Relaxed structures from a DFT study of I2 adsorbed on Si-terminated NiSi2(111)

They can include metastable forms and reference structures, such as a clean host or a free molecule. Learned potentials proposed many of the starting structures, and made any amorphous part.

A slab (I2Ni36Si72), relaxed in rev-vdW-DF2 with the first 54 atoms held:
110
Lattice="11.5344 0 0 -5.7672 9.9891 0 0 0 30" pbc="T T F"
Si 0 2.22 6
Si 3.845 2.22 6
Si 7.69 2.22 6
Si -1.922 5.55 6
Si 1.922 5.55 6
Si 5.767 5.55 6
Si -3.845 8.879 6
Si 0 8.879 6
Si 3.845 8.879 6
Ni 1.922 1.11 6.785
Ni 5.767 1.11 6.785
Ni 9.612 1.11 6.785
Ni 0 4.44 6.785
Ni 3.845 4.44 6.785
Ni 7.69 4.44 6.785
Ni -1.922 7.769 6.785
Ni 1.922 7.769 6.785
Ni 5.767 7.769 6.785
Si 0 0 7.57
Si 3.845 0 7.57
Si 7.69 0 7.57
Si -1.922 3.33 7.57
Si 1.922 3.33 7.57
Si 5.767 3.33 7.57
Si -3.845 6.659 7.57
Si 0 6.659 7.57
Si 3.845 6.659 7.57
Si 1.922 1.11 9.139
Si 5.767 1.11 9.139
Si 9.612 1.11 9.139
Si 0 4.44 9.139
Si 3.845 4.44 9.139
Si 7.69 4.44 9.139
Si -1.922 7.769 9.139
Si 1.922 7.769 9.139
Si 5.767 7.769 9.139
Ni 0 0 9.924
Ni 3.845 0 9.924
Ni 7.69 0 9.924
Ni -1.922 3.33 9.924
Ni 1.922 3.33 9.924
Ni 5.767 3.33 9.924
Ni -3.845 6.659 9.924
Ni 0 6.659 9.924
Ni 3.845 6.659 9.924
Si 0 2.22 10.709
Si 3.845 2.22 10.709
Si 7.69 2.22 10.709
Si -1.922 5.55 10.709
Si 1.922 5.55 10.709
Si 5.767 5.55 10.709
Si -3.845 8.879 10.709
Si 0 8.879 10.709
Si 3.845 8.879 10.709
Si -1.889 3.311 12.273
Si 1.956 3.31 12.264
Si 5.801 3.311 12.273
Si -3.811 6.64 12.276
Si 0.033 6.64 12.274
Si 3.878 6.64 12.274
Si -5.734 9.969 12.273
Si -1.89 9.969 12.273
Si 1.956 9.969 12.277
Ni 0.041 2.202 13.056
Ni 3.877 2.201 13.056
Ni 7.725 2.199 13.064
Ni -1.884 5.527 13.063
Ni 1.958 5.523 13.056
Ni 5.8 5.527 13.063
Ni -3.809 8.862 13.063
Ni 0.036 8.858 13.064
Ni 3.881 8.858 13.065
Si 5.802 1.089 13.839
Si 9.653 1.09 13.841
Si 1.96 7.743 13.84
Si 1.961 1.09 13.857
Si 0.04 4.416 13.857
Si 3.881 4.416 13.857
Si 7.728 4.419 13.857
Si -1.886 7.746 13.857
Si 5.807 7.746 13.857
Si 0.06 2.19 15.438
Si 3.896 2.19 15.437
Si -1.864 5.516 15.448
Si 1.978 5.512 15.437
Si 5.82 5.515 15.448
Si -3.789 8.85 15.448
Si 7.746 2.188 15.458
Si 0.056 8.846 15.459
Si 3.902 8.846 15.459
Ni 5.811 1.084 16.124
Ni 9.68 1.084 16.126
Ni 1.979 7.723 16.124
Ni 1.978 1.08 16.164
Ni 0.058 4.406 16.164
Ni 3.899 4.406 16.164
Ni 7.746 4.412 16.161
Ni -1.871 7.734 16.161
Ni 5.828 7.734 16.161
Si -1.867 3.291 16.895
Si 1.977 3.298 16.883
Si 5.821 3.291 16.893
Si -3.79 6.627 16.884
Si 0.062 6.631 16.895
Si 3.893 6.631 16.895
Si -5.718 9.961 16.895
Si -1.862 9.961 16.894
Si 1.978 9.956 16.913
I 1.955 9.953 19.493
I 1.936 9.916 22.514

A slab (I2Ni36Si72), relaxed in rev-vdW-DF2 with the first 54 atoms held:
110
Lattice="11.5344 0 0 -5.7672 9.9891 0 0 0 30" pbc="T T F"
Si 0 2.22 6
Si 3.845 2.22 6
Si 7.69 2.22 6
Si -1.922 5.55 6
Si 1.922 5.55 6
Si 5.767 5.55 6
Si -3.845 8.879 6
Si 0 8.879 6
Si 3.845 8.879 6
Ni 1.922 1.11 6.785
Ni 5.767 1.11 6.785
Ni 9.612 1.11 6.785
Ni 0 4.44 6.785
Ni 3.845 4.44 6.785
Ni 7.69 4.44 6.785
Ni -1.922 7.769 6.785
Ni 1.922 7.769 6.785
Ni 5.767 7.769 6.785
Si 0 0 7.57
Si 3.845 0 7.57
Si 7.69 0 7.57
Si -1.922 3.33 7.57
Si 1.922 3.33 7.57
Si 5.767 3.33 7.57
Si -3.845 6.659 7.57
Si 0 6.659 7.57
Si 3.845 6.659 7.57
Si 1.922 1.11 9.139
Si 5.767 1.11 9.139
Si 9.612 1.11 9.139
Si 0 4.44 9.139
Si 3.845 4.44 9.139
Si 7.69 4.44 9.139
Si -1.922 7.769 9.139
Si 1.922 7.769 9.139
Si 5.767 7.769 9.139
Ni 0 0 9.924
Ni 3.845 0 9.924
Ni 7.69 0 9.924
Ni -1.922 3.33 9.924
Ni 1.922 3.33 9.924
Ni 5.767 3.33 9.924
Ni -3.845 6.659 9.924
Ni 0 6.659 9.924
Ni 3.845 6.659 9.924
Si 0 2.22 10.709
Si 3.845 2.22 10.709
Si 7.69 2.22 10.709
Si -1.922 5.55 10.709
Si 1.922 5.55 10.709
Si 5.767 5.55 10.709
Si -3.845 8.879 10.709
Si 0 8.879 10.709
Si 3.845 8.879 10.709
Si -1.889 3.311 12.273
Si 1.956 3.31 12.264
Si 5.801 3.311 12.273
Si -3.811 6.64 12.276
Si 0.033 6.64 12.273
Si 3.879 6.64 12.273
Si -5.734 9.969 12.273
Si -1.889 9.969 12.273
Si 1.956 9.969 12.277
Ni 0.041 2.202 13.056
Ni 3.877 2.201 13.056
Ni 7.726 2.199 13.064
Ni -1.884 5.527 13.063
Ni 1.958 5.523 13.056
Ni 5.8 5.527 13.063
Ni -3.809 8.861 13.063
Ni 0.036 8.858 13.064
Ni 3.881 8.858 13.065
Si 5.803 1.089 13.839
Si 9.654 1.09 13.84
Si 1.961 7.743 13.84
Si 1.961 1.09 13.857
Si 0.04 4.416 13.857
Si 3.881 4.416 13.857
Si 7.728 4.419 13.857
Si -1.886 7.746 13.857
Si 5.807 7.746 13.857
Si 0.06 2.19 15.437
Si 3.896 2.19 15.437
Si -1.863 5.515 15.448
Si 1.978 5.512 15.437
Si 5.821 5.515 15.448
Si -3.788 8.85 15.448
Si 7.746 2.188 15.458
Si 0.056 8.846 15.459
Si 3.902 8.846 15.459
Ni 5.811 1.084 16.124
Ni 9.68 1.083 16.125
Ni 1.979 7.723 16.125
Ni 1.978 1.08 16.164
Ni 0.058 4.406 16.164
Ni 3.899 4.406 16.164
Ni 7.746 4.412 16.161
Ni -1.87 7.734 16.161
Ni 5.829 7.734 16.161
Si -1.866 3.29 16.895
Si 1.978 3.298 16.883
Si 5.822 3.291 16.894
Si -3.789 6.627 16.884
Si 0.062 6.63 16.895
Si 3.894 6.631 16.895
Si -5.718 9.961 16.895
Si -1.862 9.961 16.894
Si 1.978 9.957 16.914
I 1.952 9.969 19.495
I 1.94 9.969 22.514

A slab (I2Ni36Si72), relaxed in rev-vdW-DF2 with the first 54 atoms held:
110
Lattice="11.5344 0 0 -5.7672 9.9891 0 0 0 30" pbc="T T F"
Si 0 2.22 6
Si 3.845 2.22 6
Si 7.69 2.22 6
Si -1.922 5.55 6
Si 1.922 5.55 6
Si 5.767 5.55 6
Si -3.845 8.879 6
Si 0 8.879 6
Si 3.845 8.879 6
Ni 1.922 1.11 6.785
Ni 5.767 1.11 6.785
Ni 9.612 1.11 6.785
Ni 0 4.44 6.785
Ni 3.845 4.44 6.785
Ni 7.69 4.44 6.785
Ni -1.922 7.769 6.785
Ni 1.922 7.769 6.785
Ni 5.767 7.769 6.785
Si 0 0 7.57
Si 3.845 0 7.57
Si 7.69 0 7.57
Si -1.922 3.33 7.57
Si 1.922 3.33 7.57
Si 5.767 3.33 7.57
Si -3.845 6.659 7.57
Si 0 6.659 7.57
Si 3.845 6.659 7.57
Si 1.922 1.11 9.139
Si 5.767 1.11 9.139
Si 9.612 1.11 9.139
Si 0 4.44 9.139
Si 3.845 4.44 9.139
Si 7.69 4.44 9.139
Si -1.922 7.769 9.139
Si 1.922 7.769 9.139
Si 5.767 7.769 9.139
Ni 0 0 9.924
Ni 3.845 0 9.924
Ni 7.69 0 9.924
Ni -1.922 3.33 9.924
Ni 1.922 3.33 9.924
Ni 5.767 3.33 9.924
Ni -3.845 6.659 9.924
Ni 0 6.659 9.924
Ni 3.845 6.659 9.924
Si 0 2.22 10.709
Si 3.845 2.22 10.709
Si 7.69 2.22 10.709
Si -1.922 5.55 10.709
Si 1.922 5.55 10.709
Si 5.767 5.55 10.709
Si -3.845 8.879 10.709
Si 0 8.879 10.709
Si 3.845 8.879 10.709
Si -1.888 3.31 12.264
Si 1.957 3.311 12.273
Si 5.8 3.31 12.273
Si -3.812 6.64 12.273
Si 0.034 6.64 12.274
Si 3.879 6.64 12.276
Si -5.734 9.969 12.273
Si -1.888 9.969 12.277
Si 1.956 9.969 12.274
Ni 0.032 2.201 13.056
Ni 3.881 2.199 13.064
Ni 7.731 2.202 13.056
Ni -1.886 5.523 13.056
Ni 1.956 5.527 13.063
Ni 5.806 5.527 13.063
Ni -3.809 8.858 13.064
Ni 0.036 8.858 13.065
Ni 3.881 8.861 13.063
Si 1.958 1.089 13.839
Si 5.809 1.09 13.841
Si -1.884 7.743 13.841
Si 9.651 1.09 13.857
Si 0.036 4.416 13.857
Si 3.883 4.419 13.857
Si 7.73 4.416 13.857
Si 1.963 7.746 13.857
Si 5.804 7.746 13.857
Si 0.051 2.19 15.437
Si 7.75 2.19 15.437
Si -1.866 5.512 15.437
Si 1.976 5.515 15.448
Si 5.826 5.515 15.448
Si 3.901 8.85 15.448
Si 3.902 2.188 15.459
Si -3.788 8.846 15.459
Si 0.057 8.846 15.459
Ni 1.967 1.084 16.124
Ni 5.835 1.083 16.126
Ni -1.866 7.723 16.125
Ni 9.668 1.079 16.164
Ni 0.054 4.406 16.164
Ni 3.902 4.412 16.161
Ni 7.747 4.406 16.164
Ni 1.984 7.734 16.161
Ni 5.819 7.734 16.161
Si -1.867 3.298 16.883
Si 1.977 3.291 16.894
Si 5.823 3.29 16.895
Si -3.783 6.63 16.895
Si 0.049 6.631 16.895
Si 3.9 6.627 16.885
Si -5.706 9.961 16.894
Si -1.866 9.957 16.915
Si 1.972 9.961 16.895
I -1.89 9.967 19.495
I -1.901 9.979 22.515

A slab (I2Ni36Si72), relaxed in rev-vdW-DF2 with the first 54 atoms held:
110
Lattice="11.5344 0 0 -5.7672 9.9891 0 0 0 30" pbc="T T F"
Si 0 2.22 6
Si 3.845 2.22 6
Si 7.69 2.22 6
Si -1.922 5.55 6
Si 1.922 5.55 6
Si 5.767 5.55 6
Si -3.845 8.879 6
Si 0 8.879 6
Si 3.845 8.879 6
Ni 1.922 1.11 6.785
Ni 5.767 1.11 6.785
Ni 9.612 1.11 6.785
Ni 0 4.44 6.785
Ni 3.845 4.44 6.785
Ni 7.69 4.44 6.785
Ni -1.922 7.769 6.785
Ni 1.922 7.769 6.785
Ni 5.767 7.769 6.785
Si 0 0 7.57
Si 3.845 0 7.57
Si 7.69 0 7.57
Si -1.922 3.33 7.57
Si 1.922 3.33 7.57
Si 5.767 3.33 7.57
Si -3.845 6.659 7.57
Si 0 6.659 7.57
Si 3.845 6.659 7.57
Si 1.922 1.11 9.139
Si 5.767 1.11 9.139
Si 9.612 1.11 9.139
Si 0 4.44 9.139
Si 3.845 4.44 9.139
Si 7.69 4.44 9.139
Si -1.922 7.769 9.139
Si 1.922 7.769 9.139
Si 5.767 7.769 9.139
Ni 0 0 9.924
Ni 3.845 0 9.924
Ni 7.69 0 9.924
Ni -1.922 3.33 9.924
Ni 1.922 3.33 9.924
Ni 5.767 3.33 9.924
Ni -3.845 6.659 9.924
Ni 0 6.659 9.924
Ni 3.845 6.659 9.924
Si 0 2.22 10.709
Si 3.845 2.22 10.709
Si 7.69 2.22 10.709
Si -1.922 5.55 10.709
Si 1.922 5.55 10.709
Si 5.767 5.55 10.709
Si -3.845 8.879 10.709
Si 0 8.879 10.709
Si 3.845 8.879 10.709
Si -1.889 3.309 12.274
Si 1.957 3.31 12.274
Si 5.801 3.311 12.273
Si -3.809 6.641 12.268
Si 0.033 6.638 12.275
Si 3.877 6.642 12.268
Si -5.733 9.972 12.27
Si -1.888 9.967 12.273
Si 1.955 9.967 12.273
Ni 5.803 5.537 13.048
Ni 0.036 2.2 13.068
Ni 3.882 2.196 13.068
Ni 7.724 2.195 13.068
Ni -1.888 5.526 13.068
Ni 1.96 5.528 13.068
Ni -3.81 8.858 13.059
Ni 0.036 8.855 13.071
Ni 3.883 8.859 13.06
Si 5.805 1.083 13.848
Si 7.723 4.416 13.85
Si 5.806 7.75 13.849
Si 1.961 1.085 13.856
Si 9.651 1.087 13.855
Si 0.039 4.418 13.859
Si 3.889 4.417 13.851
Si -1.887 7.745 13.855
Si 1.964 7.747 13.855
Si 0.056 2.194 15.45
Si 3.894 2.185 15.447
Si 7.752 2.185 15.445
Si -1.872 5.509 15.448
Si 1.982 5.509 15.449
Si 5.822 5.565 15.416
Si -3.791 8.845 15.435
Si 3.903 8.844 15.435
Si 0.055 8.837 15.451
Ni 1.978 1.082 16.165
Ni 5.823 1.065 16.155
Ni 9.668 1.08 16.163
Ni 0.055 4.405 16.166
Ni 3.916 4.412 16.154
Ni 7.73 4.41 16.154
Ni -1.871 7.727 16.162
Ni 1.982 7.728 16.163
Ni 5.824 7.758 16.163
Si -1.875 3.304 16.908
Si 1.987 3.305 16.911
Si 5.823 3.319 16.853
Si -3.8 6.621 16.9
Si 0.056 6.621 16.888
Si 3.911 6.622 16.9
Si -1.891 9.938 16.888
Si 2.001 9.938 16.887
Si -5.712 9.967 16.882
I 5.829 1.796 19.081
I 5.816 2.796 21.848

A slab (I2Ni36Si72), relaxed in rev-vdW-DF2 with the first 54 atoms held:
110
Lattice="11.5344 0 0 -5.7672 9.9891 0 0 0 30" pbc="T T F"
Si 0 2.22 6
Si 3.845 2.22 6
Si 7.69 2.22 6
Si -1.922 5.55 6
Si 1.922 5.55 6
Si 5.767 5.55 6
Si -3.845 8.879 6
Si 0 8.879 6
Si 3.845 8.879 6
Ni 1.922 1.11 6.785
Ni 5.767 1.11 6.785
Ni 9.612 1.11 6.785
Ni 0 4.44 6.785
Ni 3.845 4.44 6.785
Ni 7.69 4.44 6.785
Ni -1.922 7.769 6.785
Ni 1.922 7.769 6.785
Ni 5.767 7.769 6.785
Si 0 0 7.57
Si 3.845 0 7.57
Si 7.69 0 7.57
Si -1.922 3.33 7.57
Si 1.922 3.33 7.57
Si 5.767 3.33 7.57
Si -3.845 6.659 7.57
Si 0 6.659 7.57
Si 3.845 6.659 7.57
Si 1.922 1.11 9.139
Si 5.767 1.11 9.139
Si 9.612 1.11 9.139
Si 0 4.44 9.139
Si 3.845 4.44 9.139
Si 7.69 4.44 9.139
Si -1.922 7.769 9.139
Si 1.922 7.769 9.139
Si 5.767 7.769 9.139
Ni 0 0 9.924
Ni 3.845 0 9.924
Ni 7.69 0 9.924
Ni -1.922 3.33 9.924
Ni 1.922 3.33 9.924
Ni 5.767 3.33 9.924
Ni -3.845 6.659 9.924
Ni 0 6.659 9.924
Ni 3.845 6.659 9.924
Si 0 2.22 10.709
Si 3.845 2.22 10.709
Si 7.69 2.22 10.709
Si -1.922 5.55 10.709
Si 1.922 5.55 10.709
Si 5.767 5.55 10.709
Si -3.845 8.879 10.709
Si 0 8.879 10.709
Si 3.845 8.879 10.709
Si -1.888 3.31 12.277
Si 1.956 3.31 12.273
Si 5.801 3.309 12.273
Si -3.811 6.641 12.273
Si 0.033 6.64 12.273
Si 3.879 6.639 12.264
Si -5.733 9.97 12.274
Si -1.889 9.969 12.276
Si 1.956 9.97 12.274
Ni 0.037 2.199 13.065
Ni 3.881 2.202 13.063
Ni 7.726 2.199 13.064
Ni -1.886 5.529 13.064
Ni 1.963 5.531 13.056
Ni 5.8 5.531 13.056
Ni -3.812 8.857 13.063
Ni 0.039 8.857 13.063
Ni 3.881 8.852 13.056
Si 9.65 1.083 13.84
Si 0.042 4.419 13.841
Si 7.725 4.419 13.84
Si 1.963 1.087 13.857
Si 5.804 1.087 13.857
Si 3.883 4.42 13.857
Si -1.884 7.749 13.857
Si 1.962 7.746 13.857
Si 5.804 7.745 13.857
Si 3.901 2.191 15.448
Si 1.982 5.519 15.438
Si 5.818 5.52 15.437
Si -3.792 8.845 15.448
Si 0.059 8.845 15.448
Si 3.901 8.841 15.437
Si 0.057 2.187 15.459
Si 7.746 2.187 15.459
Si -1.865 5.518 15.458
Ni 9.669 1.063 16.124
Ni 0.068 4.413 16.126
Ni 7.734 4.414 16.124
Ni 1.984 1.075 16.16
Ni 5.82 1.075 16.161
Ni 3.901 4.409 16.164
Ni -1.866 7.742 16.161
Ni 1.98 7.736 16.164
Ni 5.822 7.735 16.164
Si -1.867 3.297 16.914
Si 1.972 3.302 16.895
Si 5.828 3.302 16.894
Si -3.79 6.62 16.894
Si 0.056 6.62 16.895
Si 3.9 6.627 16.883
Si -5.718 9.96 16.895
Si -1.867 9.957 16.884
Si 1.985 9.96 16.895
I 9.642 3.274 19.495
I 9.615 3.172 22.513
